Relaxed structures: Im-3m Nb(110) on R-3m B6P(01-12)

13 cells of Nb(110) on 3 of B6P(01-12), with [1-12] along [2-201]; the film is strained by −1.3% and −4.8% in the plane and +4.9% along its normal. The learned potential PET-MAD placed the film on the substrate, for up to three pairs of terminations. DFT then relaxed up to 6 Å on each side of the interface, with the rest of the substrate held and the rest of the film rigid, and the same atoms of each slab alone.

The interface (B180Nb65P30), relaxed in r2SCAN+rVV10:
275
Lattice="5.2341 5.9723 0 -10.4682 5.9723 0 0 0 43.2" pbc="T T F"
B -1.315 2.99 6.818
B -6.55 8.962 6.818
B -1.315 8.962 6.818
B 0.073 2.178 6.93
B -5.161 3.8 6.934
B 0.073 3.8 6.934
B -5.162 8.15 6.93
B 0.073 8.15 6.93
B -5.161 9.772 6.934
P -7.698 5.973 7.18
P -2.464 5.973 7.18
P 2.77 5.973 7.18
B -1.388 1.516 7.689
B -6.621 4.459 7.693
B -1.387 4.459 7.693
B 3.847 4.459 7.693
B -6.622 7.489 7.689
B -1.388 7.489 7.689
B -4.026 2.989 8.018
B 1.209 2.989 8.018
B -4.026 8.961 8.018
B -2.341 2.987 8.187
B -7.575 8.96 8.187
B -2.341 8.96 8.187
B 0.225 1.544 8.505
B -5.011 4.431 8.508
B 0.223 4.431 8.508
B -5.009 7.517 8.505
B 0.225 7.517 8.505
B -5.011 10.403 8.508
P -9.195 5.974 8.828
P -3.961 5.973 8.828
P 1.273 5.973 8.828
B -1.255 2.048 9.395
B -6.492 3.923 9.397
B -1.258 3.923 9.397
B -6.489 8.02 9.395
B -1.255 8.02 9.395
B -6.492 9.895 9.397
B -5.001 2.986 9.521
B 0.233 2.986 9.521
B -5.001 8.958 9.521
B -8.401 5.973 10.553
B -3.167 5.973 10.553
B 2.067 5.973 10.553
B -6.924 5.028 10.656
B -1.69 5.028 10.656
B 3.544 5.028 10.656
B -6.922 6.916 10.655
B -1.688 6.916 10.655
B 3.546 6.916 10.655
P -4.149 2.984 11.238
P 1.085 2.984 11.238
P -4.149 8.957 11.238
B -3.154 4.577 11.589
B 2.08 4.577 11.589
B -8.388 7.367 11.589
B -3.154 7.367 11.589
B 2.08 7.367 11.589
B -3.154 10.55 11.589
B -5.847 5.972 11.873
B -0.613 5.972 11.873
B 4.621 5.972 11.873
B -9.362 5.972 12.073
B -4.128 5.972 12.073
B 1.106 5.972 12.073
B -1.587 1.395 12.358
B -6.821 4.577 12.358
B -1.587 4.577 12.358
B 3.647 4.577 12.358
B -6.821 7.367 12.358
B -1.587 7.367 12.358
P -0.595 2.986 12.711
P -5.83 8.958 12.711
P -0.595 8.958 12.711
B -8.292 5.035 13.295
B -3.058 5.035 13.295
B 2.176 5.035 13.295
B -8.292 6.91 13.295
B -3.058 6.91 13.295
B 2.176 6.91 13.295
B -6.797 5.972 13.407
B -1.563 5.972 13.407
B 3.671 5.972 13.407
B -5.005 2.986 14.431
B 0.229 2.986 14.431
B -5.005 8.958 14.431
B -3.51 2.049 14.543
B 1.724 2.049 14.543
B -3.51 3.924 14.543
B 1.724 3.924 14.543
B -3.51 8.021 14.543
B -3.51 9.896 14.543
P -5.973 5.972 15.127
P -0.738 5.972 15.127
P 4.496 5.972 15.127
B 0.253 1.591 15.48
B -4.981 4.381 15.48
B 0.253 4.381 15.48
B -4.981 7.564 15.48
B 0.253 7.564 15.48
B -4.981 10.353 15.48
B -2.44 2.986 15.765
B -7.674 8.958 15.765
B -2.44 8.958 15.765
B -0.721 2.986 15.965
B -5.955 8.958 15.965
B -0.721 8.958 15.965
B -3.414 4.381 16.249
B 1.82 4.381 16.249
B -8.648 7.564 16.249
B -3.414 7.564 16.249
B 1.82 7.564 16.249
B -3.414 10.353 16.249
P -7.657 5.972 16.602
P -2.422 5.972 16.602
P 2.812 5.972 16.602
B 0.349 2.049 17.186
B -4.885 3.924 17.186
B 0.349 3.924 17.186
B -4.885 8.021 17.186
B 0.349 8.021 17.186
B -4.885 9.896 17.186
B -3.39 2.986 17.298
B 1.845 2.986 17.298
B -3.39 8.958 17.298
B -6.832 5.972 18.323
B -1.598 5.972 18.323
B 3.636 5.972 18.323
B -0.103 0.937 18.434
B -5.337 5.035 18.434
B -0.103 5.035 18.434
B -5.337 6.91 18.434
B -0.103 6.91 18.434
B -5.337 11.007 18.434
P -2.565 2.986 19.019
P -7.8 8.958 19.019
P -2.565 8.958 19.019
B -1.574 1.395 19.372
B -6.808 4.577 19.372
B -1.574 4.577 19.372
B 3.66 4.577 19.372
B -6.808 7.367 19.372
B -1.574 7.367 19.372
B -9.501 5.972 19.656
B -4.267 5.972 19.656
B 0.967 5.972 19.656
B -7.782 5.972 19.856
B -2.548 5.972 19.856
B 2.687 5.972 19.856
B -0.007 1.395 20.14
B -5.241 4.577 20.14
B -0.007 4.577 20.14
B -5.241 7.367 20.14
B -0.007 7.367 20.14
B -5.241 10.55 20.14
P -4.251 2.987 20.488
P 0.985 2.979 20.491
P -4.24 8.96 20.499
B -1.479 0.93 21.072
B -6.701 5.036 21.086
B -1.479 5.033 21.082
B 3.754 5.035 21.062
B -6.707 6.9 21.084
B -1.478 6.909 21.086
B -10.449 5.977 21.189
B -5.207 5.972 21.191
B 0.011 5.971 21.181
B -3.423 2.983 22.203
B 1.822 2.963 22.203
B -3.399 8.971 22.22
B -1.937 2.028 22.318
B -1.928 3.914 22.341
B 3.295 3.924 22.289
B -7.153 7.998 22.345
B -1.915 8.01 22.367
B -1.904 9.918 22.364
P -9.627 5.992 22.917
P -4.38 5.971 22.913
P 0.81 5.964 22.89
B 1.817 4.392 23.222
B 1.808 7.536 23.214
B -3.398 4.379 23.274
B -8.609 7.552 23.293
B -3.403 7.563 23.282
B -3.393 10.385 23.276
B -0.868 2.949 23.528
B -6.102 8.993 23.496
B -0.87 8.96 23.561
B -4.391 2.969 23.721
B 0.85 2.971 23.703
B -4.396 8.98 23.679
B -1.854 1.534 24.027
B 3.407 4.433 23.954
B -7.045 4.419 24.105
B -1.824 4.357 24.074
B -1.836 7.545 24.11
B -7.029 7.582 24.107
P 4.429 5.957 24.465
P -0.791 5.917 24.559
P -5.957 6.001 24.594
B -3.343 2.02 24.882
B -3.314 3.865 24.949
B 1.861 3.931 24.89
B -3.372 9.923 24.946
B -8.518 8.121 24.997
B -3.377 8.055 24.964
B -6.98 9.072 25.029
B -1.779 2.886 25.085
B -1.818 8.977 25.132
Nb -3.958 5.955 26.591
Nb 0.193 2.428 26.727
Nb 0.678 5.623 26.665
Nb -5.967 7.744 26.73
Nb -5.445 10.945 26.748
Nb -4.307 2.834 26.848
Nb -6.383 4.568 26.786
Nb -8.395 6.403 26.788
Nb 3.058 6.992 26.773
Nb -1.482 7.355 26.77
Nb -1.815 4.306 26.871
Nb 2.586 3.701 27.047
Nb -3.525 9.076 27.051
Nb -0.035 0.714 29.179
Nb -2.039 2.565 29.194
Nb 0.367 3.952 29.218
Nb -4.055 4.405 29.201
Nb -1.634 5.788 29.205
Nb -6.104 6.199 29.171
Nb 0.778 7.158 29.194
Nb -3.698 7.519 29.249
Nb 2.79 5.36 29.274
Nb -8.12 8.021 29.253
Nb -1.254 8.965 29.256
Nb -5.71 9.402 29.294
Nb -3.285 10.807 29.267
Nb 0.153 2.315 31.663
Nb -4.276 2.774 31.663
Nb 2.569 3.693 31.663
Nb -1.86 4.152 31.663
Nb -6.289 4.612 31.663
Nb 0.556 5.531 31.663
Nb -3.873 5.99 31.663
Nb -8.302 6.45 31.663
Nb 2.971 6.909 31.663
Nb -1.457 7.368 31.663
Nb -5.886 7.828 31.663
Nb -3.47 9.206 31.663
Nb -5.484 11.044 31.663
Nb -0.049 0.707 34.106
Nb -2.062 2.545 34.106
Nb 0.353 3.923 34.106
Nb -4.076 4.383 34.106
Nb 2.769 5.301 34.106
Nb -1.66 5.761 34.106
Nb -6.089 6.22 34.106
Nb 0.756 7.139 34.106
Nb -3.673 7.598 34.106
Nb -8.102 8.058 34.106
Nb -1.257 8.977 34.106
Nb -5.686 9.436 34.106
Nb -3.27 10.814 34.106
Nb 0.149 2.314 36.427
Nb -4.28 2.773 36.427
Nb 2.565 3.692 36.427
Nb -1.864 4.151 36.427
Nb -6.293 4.611 36.427
Nb 0.552 5.53 36.427
Nb -3.877 5.989 36.427
Nb -8.306 6.449 36.427
Nb 2.968 6.908 36.427
Nb -1.461 7.367 36.427
Nb -5.89 7.827 36.427
Nb -3.474 9.205 36.427
Nb -5.487 11.043 36.427

The strained slab of Im-3m Nb(110) alone (Nb65), relaxed in r2SCAN+rVV10:
65
Lattice="5.2341 5.9723 0 -10.4682 5.9723 0 0 0 23.04" pbc="T T F"
Nb 0.173 2.273 6.761
Nb -4.256 2.732 6.761
Nb 2.589 3.651 6.761
Nb -1.84 4.11 6.761
Nb -6.269 4.57 6.761
Nb 0.576 5.489 6.761
Nb -3.853 5.948 6.761
Nb -8.282 6.407 6.761
Nb 2.991 6.867 6.761
Nb -1.438 7.326 6.761
Nb -5.867 7.786 6.761
Nb -3.451 9.164 6.761
Nb -5.464 11.001 6.761
Nb -0.029 0.665 9.092
Nb -2.042 2.503 9.092
Nb 0.374 3.881 9.092
Nb -4.055 4.34 9.092
Nb 2.79 5.259 9.092
Nb -1.639 5.719 9.092
Nb -6.068 6.178 9.092
Nb 0.777 7.097 9.092
Nb -3.652 7.556 9.092
Nb -8.081 8.016 9.092
Nb -1.236 8.934 9.092
Nb -5.665 9.394 9.092
Nb -3.249 10.772 9.092
Nb 0.174 2.273 11.518
Nb -4.255 2.733 11.518
Nb 2.589 3.652 11.518
Nb -1.84 4.111 11.518
Nb -6.268 4.57 11.518
Nb 0.576 5.489 11.518
Nb -3.853 5.949 11.518
Nb -8.282 6.408 11.518
Nb 2.992 6.867 11.518
Nb -1.437 7.327 11.518
Nb -5.866 7.786 11.518
Nb -3.45 9.164 11.518
Nb -5.463 11.002 11.518
Nb -0.029 0.666 13.961
Nb -2.042 2.503 13.961
Nb 0.374 3.882 13.961
Nb -4.055 4.341 13.961
Nb 2.789 5.26 13.961
Nb -1.64 5.719 13.961
Nb -6.068 6.179 13.961
Nb 0.776 7.098 13.961
Nb -3.653 7.557 13.961
Nb -8.082 8.016 13.961
Nb -1.237 8.935 13.961
Nb -5.666 9.395 13.961
Nb -3.25 10.773 13.961
Nb 0.169 2.272 16.282
Nb -4.259 2.732 16.282
Nb 2.585 3.651 16.282
Nb -1.844 4.11 16.282
Nb -6.272 4.569 16.282
Nb 0.572 5.488 16.282
Nb -3.857 5.948 16.282
Nb -8.286 6.407 16.282
Nb 2.988 6.866 16.282
Nb -1.441 7.326 16.282
Nb -5.87 7.785 16.282
Nb -3.454 9.164 16.282
Nb -5.467 11.001 16.282
